Relaxed structures: Sr4RuFe3O12

One point defect at a time was put into Sr4RuFe3O12: Fe vacancy (site 1 of 3); Ru-on-Fe antisite (site 1 of 3); O interstitial. The perfect cell has 40 atoms. Its lattice was held, and the atoms relaxed.

Sr4RuFe3O12 (P4/mmm), spin-polarized, relaxed in r2SCAN:
{"group": "P4/mmm", "cell": {"a": 5.488, "c": 7.753}, "sites": [["Fe", "1a", 0, 0, 0], ["Fe", "1b", 0, 0, 0.5], ["Fe", "1c", 0.5, 0.5, 0], ["O", "2g", 0, 0, 0.2418], ["O", "2h", 0.5, 0.5, 0.2491], ["O", "4j", 0.2467, 0.2467, 0], ["O", "4k", 0.2505, 0.2505, 0.5], ["Ru", "1d", 0.5, 0.5, 0.5], ["Sr", "4i", 0, 0.5, 0.2444]]}

Sr4RuFe3O12 (P4/mmm), spin-polarized, relaxed in PBEsol (doubtful):
{"group": "P4/mmm", "cell": {"a": 5.415, "c": 7.63}, "sites": [["Fe", "1a", 0, 0, 0], ["Fe", "1b", 0, 0, 0.5], ["Fe", "1c", 0.5, 0.5, 0], ["O", "2g", 0, 0, 0.2459], ["O", "2h", 0.5, 0.5, 0.2471], ["O", "4j", 0.2487, 0.2487, 0], ["O", "4k", 0.2485, 0.2485, 0.5], ["Ru", "1d", 0.5, 0.5, 0.5], ["Sr", "4i", 0, 0.5, 0.2415]]}

Sr4RuFe3O12 (P4/mmm), spin-polarized, relaxed in r2SCAN+rVV10:
{"group": "P4/mmm", "cell": {"a": 5.471, "c": 7.728}, "sites": [["Fe", "1a", 0, 0, 0], ["Fe", "1b", 0, 0, 0.5], ["Fe", "1c", 0.5, 0.5, 0], ["O", "2g", 0, 0, 0.2421], ["O", "2h", 0.5, 0.5, 0.2487], ["O", "4j", 0.247, 0.247, 0], ["O", "4k", 0.2502, 0.2502, 0.5], ["Ru", "1d", 0.5, 0.5, 0.5], ["Sr", "4i", 0, 0.5, 0.2446]]}

A neutral Fe vacancy (site 1 of 3) in Sr4RuFe3O12 (P4/mmm), 40-atom cell, spin-polarized, relaxed in r2SCAN:
{"group": "I4/mmm", "cell": {"a": 7.762, "c": 15.507}, "sites": [["Fe", "2b", 0, 0, 0.5], ["Fe", "4c", 0, 0.5, 0], ["Fe", "4e", 0, 0, 0.2542], ["O", "4e", 0, 0, 0.1439], ["O", "4e", 0, 0, 0.3797], ["O", "8g", 0, 0.5, 0.1244], ["O", "8i", 0, 0.2732, 0], ["O", "8j", 0, 0.245, 0.5], ["O", "16n", 0, 0.2509, 0.2575], ["Ru", "4d", 0, 0.5, 0.25], ["Sr", "16m", 0.2435, 0.2435, 0.1168]]}

A neutral Fe vacancy (site 1 of 3) in Sr4RuFe3O12 (P4/mmm), 40-atom cell, spin-polarized, relaxed in PBEsol:
{"group": "I4/mmm", "cell": {"a": 7.658, "c": 15.259}, "sites": [["Fe", "2b", 0, 0, 0.5], ["Fe", "4c", 0, 0.5, 0], ["Fe", "4e", 0, 0, 0.2544], ["O", "4e", 0, 0, 0.1414], ["O", "4e", 0, 0, 0.3787], ["O", "8g", 0, 0.5, 0.1242], ["O", "8i", 0, 0.2699, 0], ["O", "8j", 0, 0.2468, 0.5], ["O", "16n", 0, 0.2492, 0.2574], ["Ru", "4d", 0, 0.5, 0.25], ["Sr", "16m", 0.2424, 0.2424, 0.1165]]}

A neutral Fe vacancy (site 1 of 3) in Sr4RuFe3O12 (P4/mmm), 40-atom cell, spin-polarized, relaxed in r2SCAN+rVV10:
{"group": "I4/mmm", "cell": {"a": 7.737, "c": 15.456}, "sites": [["Fe", "2b", 0, 0, 0.5], ["Fe", "4c", 0, 0.5, 0], ["Fe", "4e", 0, 0, 0.254], ["O", "4e", 0, 0, 0.1433], ["O", "4e", 0, 0, 0.3795], ["O", "8g", 0, 0.5, 0.1243], ["O", "8i", 0, 0.2724, 0], ["O", "8j", 0, 0.2453, 0.5], ["O", "16n", 0, 0.2504, 0.2574], ["Ru", "4d", 0, 0.5, 0.25], ["Sr", "16m", 0.2433, 0.2433, 0.117]]}

A neutral Ru-on-Fe antisite (site 1 of 3) in Sr4RuFe3O12 (P4/mmm), 40-atom cell, spin-polarized, relaxed in r2SCAN:
{"group": "I4/mmm", "cell": {"a": 7.762, "c": 15.507}, "sites": [["Fe", "2b", 0, 0, 0.5], ["Fe", "4c", 0, 0.5, 0], ["Fe", "4e", 0, 0, 0.252], ["O", "4e", 0, 0, 0.1247], ["O", "4e", 0, 0, 0.3788], ["O", "8g", 0, 0.5, 0.1251], ["O", "8i", 0, 0.2499, 0], ["O", "8j", 0, 0.2447, 0.5], ["O", "16n", 0, 0.2508, 0.2508], ["Ru", "2a", 0, 0, 0], ["Ru", "4d", 0, 0.5, 0.25], ["Sr", "16m", 0.2477, 0.2477, 0.3765]]}

A neutral Ru-on-Fe antisite (site 1 of 3) in Sr4RuFe3O12 (P4/mmm), 40-atom cell, spin-polarized, relaxed in r2SCAN+rVV10:
{"group": "I4/mmm", "cell": {"a": 7.737, "c": 15.456}, "sites": [["Fe", "2b", 0, 0, 0.5], ["Fe", "4c", 0, 0.5, 0], ["Fe", "4e", 0, 0, 0.2522], ["O", "4e", 0, 0, 0.1249], ["O", "4e", 0, 0, 0.3786], ["O", "8g", 0, 0.5, 0.125], ["O", "8i", 0, 0.2501, 0], ["O", "8j", 0, 0.2449, 0.5], ["O", "16n", 0, 0.2505, 0.2507], ["Ru", "2a", 0, 0, 0], ["Ru", "4d", 0, 0.5, 0.25], ["Sr", "16m", 0.2478, 0.2478, 0.3764]]}

A neutral O interstitial in Sr4RuFe3O12 (P4/mmm), 40-atom cell, spin-polarized, relaxed in r2SCAN:
{"group": "Fmmm", "cell": {"a": 10.977, "b": 10.977, "c": 15.507}, "sites": [["Fe", "8c", 0, 0.25, 0.25], ["Fe", "8d", 0.25, 0, 0.25], ["Fe", "8g", 0.1968, 0, 0], ["O", "4a", 0, 0, 0], ["O", "16m", 0, 0.232, 0.1272], ["O", "16n", 0.2272, 0, 0.118], ["O", "16o", 0.1107, 0.126, 0.5], ["O", "16o", 0.1582, 0.16, 0], ["O", "32p", 0.1287, 0.1217, 0.2605], ["Ru", "8h", 0, 0.2446, 0], ["Sr", "8i", 0, 0, 0.1534], ["Sr", "8i", 0, 0, 0.3838], ["Sr", "16j", 0.25, 0.25, 0.1288]]}

A neutral O interstitial in Sr4RuFe3O12 (P4/mmm), 40-atom cell, spin-polarized, relaxed in PBEsol (doubtful):
{"group": "Fmmm", "cell": {"a": 10.83, "b": 10.83, "c": 15.259}, "sites": [["Fe", "8c", 0, 0.25, 0.25], ["Fe", "8d", 0.25, 0, 0.25], ["Fe", "8g", 0.1998, 0, 0], ["O", "4a", 0, 0, 0], ["O", "16m", 0, 0.2321, 0.1265], ["O", "16n", 0.2317, 0, 0.1245], ["O", "16o", 0.1126, 0.123, 0.5], ["O", "16o", 0.1579, 0.1598, 0], ["O", "32p", 0.1268, 0.1242, 0.2597], ["Ru", "8h", 0, 0.2429, 0], ["Sr", "8i", 0, 0, 0.1544], ["Sr", "8i", 0, 0, 0.3842], ["Sr", "16j", 0.25, 0.25, 0.1302]]}

A neutral O interstitial in Sr4RuFe3O12 (P4/mmm), 40-atom cell, spin-polarized, relaxed in r2SCAN+rVV10:
{"group": "Fmmm", "cell": {"a": 10.941, "b": 10.941, "c": 15.456}, "sites": [["Fe", "8c", 0, 0.25, 0.25], ["Fe", "8d", 0.25, 0, 0.25], ["Fe", "8g", 0.1999, 0, 0], ["O", "4a", 0, 0, 0], ["O", "16m", 0, 0.2319, 0.1273], ["O", "16n", 0.2285, 0, 0.1187], ["O", "16o", 0.111, 0.1254, 0.5], ["O", "16o", 0.1586, 0.1602, 0], ["O", "32p", 0.1285, 0.122, 0.2603], ["Ru", "8h", 0, 0.244, 0], ["Sr", "8i", 0, 0, 0.153], ["Sr", "8i", 0, 0, 0.3836], ["Sr", "16j", 0.25, 0.25, 0.1291]]}
